Relaxed structures from a DFT study of CH2OH adsorbed on Ni/Si-terminated NiSi(111)

They can include metastable forms and reference structures, such as a clean host or a free molecule. Learned potentials proposed many of the starting structures, and made any amorphous part.

A slab (CH3Ni42OSi48), relaxed in rev-vdW-DF2 with the first 51 atoms held:
95
Lattice="12.2077 0 0 -3.6401 9.4845 0 0 0 25" pbc="T T F"
Si 10.925 0.632 6
Si 5.643 3.794 6
Si 0.36 6.955 6
Ni 10.224 2.833 6.214
Ni 4.942 5.995 6.214
Ni -0.341 9.156 6.214
Si 5.426 0.475 6.349
Si 0.144 3.637 6.349
Si 7.069 6.798 6.349
Si 1.746 1.488 6.425
Si 8.671 4.65 6.425
Si 3.389 7.811 6.425
Ni 3.874 2.291 6.56
Ni -1.409 5.453 6.56
Ni 5.516 8.614 6.56
Si 8.455 1.331 6.774
Si 3.172 4.492 6.774
Si -2.11 7.654 6.774
Ni 6.365 2.25 7.511
Ni 1.083 5.412 7.511
Ni 8.008 8.573 7.511
Ni -0.119 1.743 7.78
Ni 6.806 4.905 7.78
Ni 1.523 8.066 7.78
Si 9.998 2.662 8.517
Si 4.716 5.824 8.517
Si -0.567 8.985 8.517
Ni 2.372 1.702 8.731
Ni 9.297 4.863 8.731
Ni 4.015 8.025 8.731
Si 6.102 0.357 8.942
Si 4.499 2.505 8.866
Si 0.82 3.518 8.942
Si -0.783 5.667 8.866
Si 7.745 6.68 8.942
Si 6.142 8.828 8.866
Ni 8.229 1.16 9.077
Ni 2.947 4.321 9.077
Ni -2.336 7.483 9.077
Si 0.603 0.2 9.291
Si 7.528 3.361 9.291
Si 2.246 6.522 9.291
Ni 10.721 1.119 10.028
Ni 5.438 4.28 10.028
Ni 0.156 7.441 10.028
Ni 4.236 0.612 10.296
Ni -1.046 3.773 10.296
Ni 5.879 6.934 10.296
Si 2.147 1.531 11.033
Si 9.072 4.692 11.033
Si 3.789 7.854 11.033
Ni 1.452 3.718 11.216
Ni 8.364 6.888 11.234
Ni 6.705 0.565 11.274
Si 8.855 1.323 11.418
Si 3.582 4.518 11.41
Si -1.705 7.668 11.419
Si 5.169 2.382 11.459
Si -0.108 5.527 11.476
Si 6.823 8.688 11.518
Ni 0.393 0.017 11.586
Ni 7.308 3.164 11.581
Ni 2.024 6.331 11.573
Si -0.315 2.23 11.776
Si 6.611 5.388 11.789
Si 1.325 8.541 11.762
Ni 9.764 3.119 12.53
Ni 4.492 6.299 12.551
Ni -0.816 9.457 12.589
Ni 3.285 2.621 12.823
Ni -1.994 5.746 12.838
Ni 4.933 8.928 12.884
Si 1.271 3.454 13.604
Si 8.211 6.588 13.632
Si 6.513 0.248 13.683
Ni 5.724 2.49 13.687
Ni 0.44 5.662 13.71
Ni 7.408 8.841 13.767
Ni -0.496 1.849 13.947
Si 7.861 3.173 13.932
Si 2.578 6.321 13.934
Ni 1.145 8.136 13.921
Si 0.996 0.009 14.048
Si 9.512 1.232 14.036
Si 4.239 4.375 14.011
Ni 6.442 5.005 13.98
Si -1.074 7.514 13.993
Si 4.136 0.932 14.228
Si -1.084 4.042 14.232
Si 5.866 7.219 14.245
H 1.443 1.702 15.711
O 1.828 0.797 15.827
C 3.293 0.919 15.976
H 3.497 1.843 16.539
H 3.604 0.056 16.579

A slab (CH3Ni42OSi48), relaxed in rev-vdW-DF2 with the first 51 atoms held:
95
Lattice="12.2077 0 0 -3.6401 9.4845 0 0 0 25" pbc="T T F"
Si 10.925 0.632 6
Si 5.643 3.794 6
Si 0.36 6.955 6
Ni 10.224 2.833 6.214
Ni 4.942 5.995 6.214
Ni -0.341 9.156 6.214
Si 5.426 0.475 6.349
Si 0.144 3.637 6.349
Si 7.069 6.798 6.349
Si 1.746 1.488 6.425
Si 8.671 4.65 6.425
Si 3.389 7.811 6.425
Ni 3.874 2.291 6.56
Ni -1.409 5.453 6.56
Ni 5.516 8.614 6.56
Si 8.455 1.331 6.774
Si 3.172 4.492 6.774
Si -2.11 7.654 6.774
Ni 6.365 2.25 7.511
Ni 1.083 5.412 7.511
Ni 8.008 8.573 7.511
Ni -0.119 1.743 7.78
Ni 6.806 4.905 7.78
Ni 1.523 8.066 7.78
Si 9.998 2.662 8.517
Si 4.716 5.824 8.517
Si -0.567 8.985 8.517
Ni 2.372 1.702 8.731
Ni 9.297 4.863 8.731
Ni 4.015 8.025 8.731
Si 6.102 0.357 8.942
Si 4.499 2.505 8.866
Si 0.82 3.518 8.942
Si -0.783 5.667 8.866
Si 7.745 6.68 8.942
Si 6.142 8.828 8.866
Ni 8.229 1.16 9.077
Ni 2.947 4.321 9.077
Ni -2.336 7.483 9.077
Si 0.603 0.2 9.291
Si 7.528 3.361 9.291
Si 2.246 6.522 9.291
Ni 10.721 1.119 10.028
Ni 5.438 4.28 10.028
Ni 0.156 7.441 10.028
Ni 4.236 0.612 10.296
Ni -1.046 3.773 10.296
Ni 5.879 6.934 10.296
Si 2.147 1.531 11.033
Si 9.072 4.692 11.033
Si 3.789 7.854 11.033
Ni 6.721 0.558 11.228
Ni 8.366 6.877 11.223
Ni 1.426 3.725 11.257
Si 8.861 1.351 11.427
Si 3.573 4.503 11.418
Si -1.707 7.677 11.409
Si 5.165 2.367 11.5
Si -0.114 5.54 11.46
Si 6.81 8.691 11.485
Ni 0.377 0.01 11.577
Ni 7.308 3.171 11.578
Ni 2.022 6.33 11.574
Si -0.321 2.222 11.77
Si 6.601 5.386 11.801
Si 1.324 8.551 11.795
Ni 4.481 6.3 12.545
Ni -0.799 9.462 12.544
Ni 9.761 3.143 12.594
Ni -1.998 5.784 12.818
Ni 3.266 2.625 12.87
Ni 4.924 8.935 12.858
Si 6.552 0.297 13.634
Si 8.201 6.613 13.614
Ni 5.714 2.532 13.725
Si 1.219 3.456 13.661
Ni 0.432 5.691 13.675
Ni 7.371 8.839 13.71
Si 0.941 0.022 13.938
Ni -0.494 1.843 13.939
Si 7.845 3.224 13.941
Si 2.564 6.364 13.932
Si 9.506 1.226 14.016
Si 4.207 4.409 14.033
Ni 6.416 5.037 14
Si -1.069 7.538 14.032
Ni 1.138 8.191 13.986
Si 4.192 0.912 14.236
Si 5.842 7.237 14.238
Si -1.149 4.123 14.29
H 8.918 5.349 16.05
C 10.534 4.245 16.157
H 9.983 3.325 16.431
O 9.798 5.422 16.47
H -0.752 4.278 16.759

A slab (CH3Ni42OSi48), relaxed in rev-vdW-DF2 with the first 51 atoms held:
95
Lattice="12.2077 0 0 -3.6401 9.4845 0 0 0 25" pbc="T T F"
Si 10.925 0.632 6
Si 5.643 3.794 6
Si 0.36 6.955 6
Ni 10.224 2.833 6.214
Ni 4.942 5.995 6.214
Ni -0.341 9.156 6.214
Si 5.426 0.475 6.349
Si 0.144 3.637 6.349
Si 7.069 6.798 6.349
Si 1.746 1.488 6.425
Si 8.671 4.65 6.425
Si 3.389 7.811 6.425
Ni 3.874 2.291 6.56
Ni -1.409 5.453 6.56
Ni 5.516 8.614 6.56
Si 8.455 1.331 6.774
Si 3.172 4.492 6.774
Si -2.11 7.654 6.774
Ni 6.365 2.25 7.511
Ni 1.083 5.412 7.511
Ni 8.008 8.573 7.511
Ni -0.119 1.743 7.78
Ni 6.806 4.905 7.78
Ni 1.523 8.066 7.78
Si 9.998 2.662 8.517
Si 4.716 5.824 8.517
Si -0.567 8.985 8.517
Ni 2.372 1.702 8.731
Ni 9.297 4.863 8.731
Ni 4.015 8.025 8.731
Si 6.102 0.357 8.942
Si 4.499 2.505 8.866
Si 0.82 3.518 8.942
Si -0.783 5.667 8.866
Si 7.745 6.68 8.942
Si 6.142 8.828 8.866
Ni 8.229 1.16 9.077
Ni 2.947 4.321 9.077
Ni -2.336 7.483 9.077
Si 0.603 0.2 9.291
Si 7.528 3.361 9.291
Si 2.246 6.522 9.291
Ni 10.721 1.119 10.028
Ni 5.438 4.28 10.028
Ni 0.156 7.441 10.028
Ni 4.236 0.612 10.296
Ni -1.046 3.773 10.296
Ni 5.879 6.934 10.296
Si 2.147 1.531 11.033
Si 9.072 4.692 11.033
Si 3.789 7.854 11.033
Ni 6.721 0.555 11.23
Ni 1.441 3.719 11.229
Ni 8.35 6.887 11.26
Si 8.856 1.354 11.407
Si 3.582 4.514 11.43
Si -1.708 7.663 11.418
Si 5.167 2.367 11.486
Si -0.117 5.528 11.501
Si 6.811 8.703 11.451
Ni 0.382 0.008 11.575
Ni 7.304 3.17 11.575
Ni 2.025 6.328 11.573
Si -0.318 2.228 11.796
Si 6.602 5.381 11.771
Si 1.322 8.546 11.799
Ni 9.767 3.139 12.544
Ni -0.799 9.461 12.543
Ni 4.48 6.306 12.604
Ni 4.931 8.942 12.817
Ni 3.282 2.612 12.86
Ni -2.015 5.784 12.87
Si 6.569 0.269 13.64
Si 1.269 3.459 13.634
Ni 5.735 2.51 13.707
Ni 0.431 5.693 13.726
Si 8.147 6.613 13.66
Ni 7.374 8.85 13.659
Si 0.929 0.049 13.932
Si 7.866 3.192 13.935
Ni 6.425 5.008 13.943
Si 2.559 6.396 13.931
Si 9.495 1.209 14.018
Ni -0.507 1.866 13.988
Si 4.222 4.386 14.018
Si -1.079 7.569 14.033
Ni 1.127 8.197 13.994
Si 4.206 0.913 14.23
Si -1.091 4.072 14.241
Si 5.793 7.295 14.289
C 5.37 7.506 16.17
H 4.343 7.147 16.345
H 6.315 9.196 16.521
O 5.398 8.869 16.596
H 6.056 6.875 16.764

A slab (CH3Ni42OSi48), relaxed in rev-vdW-DF2 with the first 51 atoms held:
95
Lattice="12.2077 0 0 -3.6401 9.4845 0 0 0 25" pbc="T T F"
Si 10.925 0.632 6
Si 5.643 3.794 6
Si 0.36 6.955 6
Ni 10.224 2.833 6.214
Ni 4.942 5.995 6.214
Ni -0.341 9.156 6.214
Si 5.426 0.475 6.349
Si 0.144 3.637 6.349
Si 7.069 6.798 6.349
Si 1.746 1.488 6.425
Si 8.671 4.65 6.425
Si 3.389 7.811 6.425
Ni 3.874 2.291 6.56
Ni -1.409 5.453 6.56
Ni 5.516 8.614 6.56
Si 8.455 1.331 6.774
Si 3.172 4.492 6.774
Si -2.11 7.654 6.774
Ni 6.365 2.25 7.511
Ni 1.083 5.412 7.511
Ni 8.008 8.573 7.511
Ni -0.119 1.743 7.78
Ni 6.806 4.905 7.78
Ni 1.523 8.066 7.78
Si 9.998 2.662 8.517
Si 4.716 5.824 8.517
Si -0.567 8.985 8.517
Ni 2.372 1.702 8.731
Ni 9.297 4.863 8.731
Ni 4.015 8.025 8.731
Si 6.102 0.357 8.942
Si 4.499 2.505 8.866
Si 0.82 3.518 8.942
Si -0.783 5.667 8.866
Si 7.745 6.68 8.942
Si 6.142 8.828 8.866
Ni 8.229 1.16 9.077
Ni 2.947 4.321 9.077
Ni -2.336 7.483 9.077
Si 0.603 0.2 9.291
Si 7.528 3.361 9.291
Si 2.246 6.522 9.291
Ni 10.721 1.119 10.028
Ni 5.438 4.28 10.028
Ni 0.156 7.441 10.028
Ni 4.236 0.612 10.296
Ni -1.046 3.773 10.296
Ni 5.879 6.934 10.296
Si 2.147 1.531 11.033
Si 9.072 4.692 11.033
Si 3.789 7.854 11.033
Ni 1.444 3.717 11.233
Ni 8.368 6.888 11.231
Ni 6.702 0.563 11.273
Si 8.854 1.328 11.419
Si 3.582 4.521 11.409
Si -1.7 7.676 11.42
Si 5.171 2.382 11.458
Si -0.106 5.532 11.462
Si 6.819 8.688 11.522
Ni 0.39 0.003 11.565
Ni 7.307 3.168 11.584
Ni 2.031 6.331 11.572
Si -0.325 2.22 11.787
Si 6.616 5.391 11.788
Si 1.316 8.541 11.774
Ni 9.763 3.126 12.537
Ni 4.5 6.306 12.551
Ni -0.83 9.466 12.628
Ni 3.287 2.625 12.813
Ni -1.99 5.745 12.828
Ni 4.926 8.934 12.886
Si 1.27 3.415 13.627
Si 8.231 6.63 13.635
Si 6.509 0.27 13.681
Ni 5.717 2.51 13.686
Ni 0.474 5.654 13.676
Ni 7.418 8.867 13.763
Si 7.853 3.186 13.94
Si 2.595 6.356 13.931
Ni 1.138 8.157 13.948
Si 0.968 0.2 13.982
Si 9.487 1.241 14.039
Ni -0.538 1.898 13.979
Si 4.242 4.385 14.006
Ni 6.45 5.026 13.979
Si -1.051 7.488 13.97
Si -1.086 4.087 14.229
Si 5.875 7.236 14.246
Si 4.14 0.953 14.26
C 3.337 1.081 16.022
O 2.05 0.403 16.08
H 3.121 2.142 16.219
H -1.412 8.923 16.156
H 3.992 0.698 16.819
